Relaxed structures: I41/amd Mg2NF(001) on Fd-3m Si(100)

4 cells of Mg2NF(001) on 5 of Si(100), with [010] along [01-3]; the film is strained by +3.3% and +3.3% in the plane and −2.7% along its normal. The learned potential PET-MAD placed the film on the substrate, for up to three pairs of terminations. DFT then relaxed up to 6 Å on each side of the interface, with the rest of the substrate held and the rest of the film rigid, and the same atoms of each slab alone.

The interface (32 F, 10 H, 64 Mg, 32 N and 85 Si atoms), relaxed in r2SCAN+rVV10:
223
Lattice="3.8403 7.6806 0 -7.6806 3.8403 0 0 0 56" pbc="T T F"
H -1.918 1.659 6.916
H -5.758 5.5 6.916
H -1.918 5.5 6.916
H 1.923 5.5 6.916
H -1.918 9.34 6.916
H -5.766 3.691 8.066
H -1.926 3.691 8.066
H -5.766 7.531 8.066
H -1.926 7.531 8.066
H 1.915 7.531 8.066
Si -1.92 2.223 8.29
Si -5.761 6.063 8.29
Si -1.92 6.063 8.29
Si 1.92 6.063 8.29
Si -1.92 9.904 8.29
Si -0.001 1.895 9.581
Si -3.842 5.736 9.581
Si -0.001 5.736 9.581
Si -3.842 9.576 9.581
Si -0.001 9.576 9.581
Si -3.84 3.818 10.937
Si 0 3.818 10.937
Si -3.84 7.658 10.937
Si 0 7.658 10.937
Si -3.84 11.498 10.937
Si -5.761 3.842 12.293
Si -1.921 3.842 12.293
Si 1.92 3.842 12.293
Si -1.921 7.683 12.293
Si 1.92 7.683 12.293
Si -1.92 1.92 13.648
Si -5.76 5.76 13.648
Si -1.92 5.76 13.648
Si 1.92 5.76 13.648
Si -1.92 9.601 13.648
Si -3.84 1.92 15.005
Si 0 1.92 15.005
Si -3.84 5.76 15.005
Si 0 5.76 15.005
Si -3.84 9.601 15.005
Si 0 0 16.363
Si -3.84 3.84 16.363
Si 0 3.84 16.363
Si -3.84 7.681 16.363
Si 0 7.681 16.363
Si -5.76 3.84 17.721
Si -1.92 3.84 17.721
Si 1.92 3.84 17.721
Si -1.92 7.681 17.721
Si 1.92 7.681 17.721
Si -1.92 1.92 19.079
Si -5.76 5.76 19.079
Si -1.92 5.76 19.079
Si 1.92 5.76 19.079
Si -1.92 9.601 19.079
Si -3.84 1.92 20.436
Si 0 1.92 20.436
Si -3.84 5.76 20.436
Si 0 5.76 20.436
Si -3.84 9.601 20.436
Si 0 0 21.794
Si -3.84 3.84 21.794
Si 0 3.84 21.794
Si -3.84 7.681 21.794
Si 0 7.681 21.794
Si -5.76 3.84 23.152
Si -1.92 3.84 23.152
Si 1.92 3.84 23.152
Si -1.92 7.681 23.152
Si 1.92 7.681 23.152
Si -1.92 1.92 24.51
Si -5.76 5.76 24.51
Si -1.92 5.76 24.51
Si 1.92 5.76 24.51
Si -1.92 9.601 24.51
Si -3.827 5.773 25.84
Si -0.012 1.907 25.877
Si -0.004 5.648 25.87
Si -0.026 9.61 25.858
Si -3.813 9.687 25.9
Si -0.005 7.614 27.093
Si -3.807 7.714 27.146
Si -3.878 3.88 27.222
Si -0.046 3.73 27.334
Si 0.01 0.09 27.351
Si -1.869 7.564 28.492
Si -5.693 7.776 28.516
Si 1.801 7.678 28.56
Si -2.054 3.687 28.716
Si -5.686 4.081 28.727
Si -1.385 9.582 29.553
Si 1.589 5.78 29.843
Si -2.942 1.695 29.964
Si -2.278 5.653 29.967
Si -4.791 6.282 30.1
Mg -3.696 9.926 30.61
Mg -0.389 7.201 31.418
N -1.588 5.409 31.618
N 0.87 9.1 31.733
Mg -6.48 5.191 31.789
N -5.211 6.768 31.765
Mg -2.224 3.409 31.915
F -0.343 2.653 31.954
Mg 0.796 4.4 32.061
N -3.311 11.086 32.158
Mg -1.429 10.086 32.28
F -4.085 4.103 32.357
Mg -3.287 6.324 32.38
Mg 2.436 7.855 32.353
F -1.988 8.016 32.481
F 0.997 6.451 32.706
F -2.208 3.371 34.049
Mg -1.285 5.334 34.077
Mg -5.204 7.147 34.109
Mg 0.58 9.061 34.087
Mg -3.288 10.965 34.173
N 0.582 4.263 34.291
F -6.143 5.27 34.415
N -3.265 6.206 34.392
N 2.469 8.171 34.415
N -1.285 10.032 34.388
F -4.241 9.068 34.502
Mg -4.229 4.283 34.615
Mg -0.378 2.368 34.67
Mg 1.519 6.209 34.689
F -0.426 7.148 34.662
Mg -2.286 8.138 34.668
Mg 0.577 4.29 36.461
Mg -3.263 6.211 36.461
Mg 2.497 8.131 36.461
Mg -1.343 10.051 36.461
N -0.382 2.37 36.792
N -4.222 4.29 36.792
F -1.343 5.25 36.792
N 1.538 6.21 36.792
F -5.183 7.17 36.792
N -2.302 8.13 36.792
F 0.578 9.091 36.792
F -3.263 11.011 36.792
Mg -2.303 3.329 37.124
Mg -6.144 5.249 37.124
Mg -0.383 7.17 37.124
Mg -4.223 9.09 37.124
Mg -0.384 2.369 38.89
Mg -4.224 4.289 38.89
Mg 1.536 6.209 38.89
Mg -2.304 8.13 38.89
N -2.303 3.33 39.221
F 0.579 4.29 39.222
N -6.143 5.25 39.221
F -3.261 6.21 39.222
N -0.383 7.17 39.221
F 2.499 8.13 39.222
N -4.223 9.09 39.221
F -1.341 10.05 39.222
Mg -1.342 5.25 39.553
Mg -5.183 7.17 39.553
Mg 0.578 9.09 39.553
Mg -3.262 11.01 39.553
Mg -2.303 3.33 41.319
Mg -6.144 5.251 41.319
Mg -0.383 7.171 41.319
Mg -4.223 9.091 41.319
F -0.382 2.37 41.649
F -4.223 4.29 41.649
N -1.342 5.25 41.65
F 1.538 6.21 41.649
N -5.183 7.17 41.65
F -2.303 8.131 41.649
N 0.578 9.09 41.65
N -3.262 11.011 41.65
Mg 0.577 4.289 41.982
Mg -3.263 6.209 41.982
Mg 2.497 8.13 41.982
Mg -1.343 10.05 41.982
Mg -1.344 5.249 43.747
Mg -5.184 7.169 43.747
Mg 0.576 9.09 43.747
Mg -3.264 11.01 43.747
F -2.301 3.33 44.079
N 0.577 4.29 44.078
F -6.141 5.25 44.079
N -3.263 6.21 44.078
F -0.381 7.17 44.079
N 2.498 8.13 44.078
F -4.221 9.09 44.079
N -1.343 10.05 44.078
Mg -0.382 2.369 44.41
Mg -4.223 4.289 44.41
Mg 1.538 6.21 44.41
Mg -2.302 8.13 44.41
Mg 0.576 4.29 46.172
Mg -3.264 6.21 46.172
Mg 2.496 8.13 46.172
Mg -1.344 10.05 46.172
N -0.383 2.369 46.496
N -4.223 4.289 46.496
F -1.345 5.251 46.504
N 1.537 6.209 46.496
F -5.185 7.171 46.504
N -2.303 8.13 46.496
F 0.575 9.092 46.504
F -3.265 11.012 46.504
Mg -2.304 3.329 46.826
Mg -6.144 5.249 46.826
Mg -0.384 7.169 46.826
Mg -4.224 9.089 46.826
Mg -0.385 2.369 48.656
Mg -4.226 4.289 48.656
Mg 1.535 6.209 48.656
Mg -2.305 8.129 48.656
N -2.305 3.328 48.918
N -6.145 5.249 48.918
N -0.385 7.169 48.918
N -4.225 9.089 48.918
F 0.578 4.292 48.965
F -3.262 6.212 48.965
F 2.498 8.132 48.965
F -1.342 10.052 48.965
Mg -1.349 5.25 49.118
Mg -5.189 7.17 49.118
Mg 0.571 9.09 49.118
Mg -3.269 11.01 49.118

The strained slab of I41/amd Mg2NF(001) alone (32 F, 64 Mg and 32 N atoms), relaxed in r2SCAN+rVV10:
128
Lattice="3.8403 7.6806 0 -7.6806 3.8403 0 0 0 30.72" pbc="T T F"
Mg -2.31 3.319 6.7
Mg -6.151 5.239 6.694
Mg -0.39 7.159 6.692
Mg -4.231 9.079 6.699
F -0.391 2.359 6.884
F -4.228 4.278 6.884
N -1.349 5.24 6.868
F 1.532 6.198 6.883
N -5.191 7.158 6.868
F -2.311 8.12 6.881
N 0.57 9.077 6.868
N -3.269 11 6.868
Mg 0.57 4.279 7.138
Mg -3.27 6.199 7.138
Mg 2.49 8.119 7.138
Mg -1.35 10.039 7.138
Mg -1.349 5.241 8.961
Mg -5.191 7.158 8.961
Mg 0.57 9.077 8.961
Mg -3.269 11 8.961
F -2.309 3.319 9.206
F -6.149 5.239 9.218
F -0.389 7.159 9.221
F -4.23 9.079 9.209
N 0.571 4.279 9.289
N -3.269 6.199 9.289
N 2.491 8.119 9.289
N -1.349 10.039 9.289
Mg -0.389 2.359 9.606
Mg -4.229 4.279 9.606
Mg 1.531 6.199 9.606
Mg -2.31 8.119 9.606
Mg 0.571 4.279 11.383
Mg -3.269 6.199 11.383
Mg 2.491 8.119 11.383
Mg -1.349 10.039 11.383
N -0.388 2.358 11.714
N -4.228 4.278 11.714
F -1.348 5.239 11.714
N 1.532 6.199 11.714
F -5.189 7.159 11.714
N -2.308 8.119 11.714
F 0.572 9.079 11.714
F -3.268 10.999 11.714
Mg -2.309 3.318 12.046
Mg -6.149 5.238 12.046
Mg -0.389 7.158 12.046
Mg -4.229 9.078 12.046
Mg -0.389 2.357 13.811
Mg -4.23 4.278 13.811
Mg 1.531 6.198 13.811
Mg -2.31 8.118 13.811
N -2.308 3.318 14.143
F 0.573 4.278 14.144
N -6.149 5.239 14.143
F -3.267 6.198 14.144
N -0.388 7.159 14.143
F 2.493 8.118 14.144
N -4.229 9.079 14.143
F -1.347 10.039 14.144
Mg -1.348 5.238 14.475
Mg -5.188 7.158 14.475
Mg 0.572 9.078 14.475
Mg -3.268 10.998 14.475
Mg -2.309 3.319 16.24
Mg -6.149 5.239 16.24
Mg -0.389 7.159 16.24
Mg -4.229 9.079 16.24
F -0.388 2.358 16.571
F -4.228 4.279 16.571
N -1.348 5.239 16.571
F 1.532 6.199 16.571
N -5.188 7.159 16.571
F -2.308 8.119 16.571
N 0.572 9.079 16.571
N -3.268 10.999 16.571
Mg 0.571 4.278 16.903
Mg -3.269 6.198 16.903
Mg 2.491 8.118 16.903
Mg -1.349 10.038 16.903
Mg -1.35 5.238 18.669
Mg -5.19 7.158 18.669
Mg 0.571 9.078 18.669
Mg -3.27 10.998 18.669
F -2.307 3.318 19.001
N 0.572 4.278 19
F -6.147 5.238 19.001
N -3.269 6.199 19
F -0.387 7.158 19.001
N 2.492 8.119 19
F -4.227 9.079 19.001
N -1.348 10.039 19
Mg -0.388 2.358 19.332
Mg -4.228 4.278 19.332
Mg 1.532 6.198 19.332
Mg -2.308 8.118 19.332
Mg 0.57 4.278 21.094
Mg -3.27 6.198 21.094
Mg 2.491 8.119 21.094
Mg -1.35 10.039 21.094
N -0.389 2.357 21.418
N -4.229 4.278 21.418
F -1.351 5.24 21.425
N 1.532 6.198 21.418
F -5.191 7.16 21.425
N -2.309 8.118 21.418
F 0.569 9.08 21.425
F -3.271 11 21.425
Mg -2.31 3.317 21.747
Mg -6.15 5.238 21.747
Mg -0.39 7.158 21.747
Mg -4.23 9.078 21.747
Mg -0.391 2.357 23.577
Mg -4.231 4.277 23.577
Mg 1.529 6.198 23.577
Mg -2.311 8.118 23.577
N -2.311 3.317 23.839
N -6.151 5.237 23.839
N -0.391 7.157 23.839
N -4.231 9.077 23.839
F 0.573 4.28 23.887
F -3.268 6.2 23.887
F 2.493 8.12 23.887
F -1.348 10.04 23.887
Mg -1.355 5.238 24.04
Mg -5.195 7.158 24.04
Mg 0.566 9.079 24.04
Mg -3.275 10.999 24.04
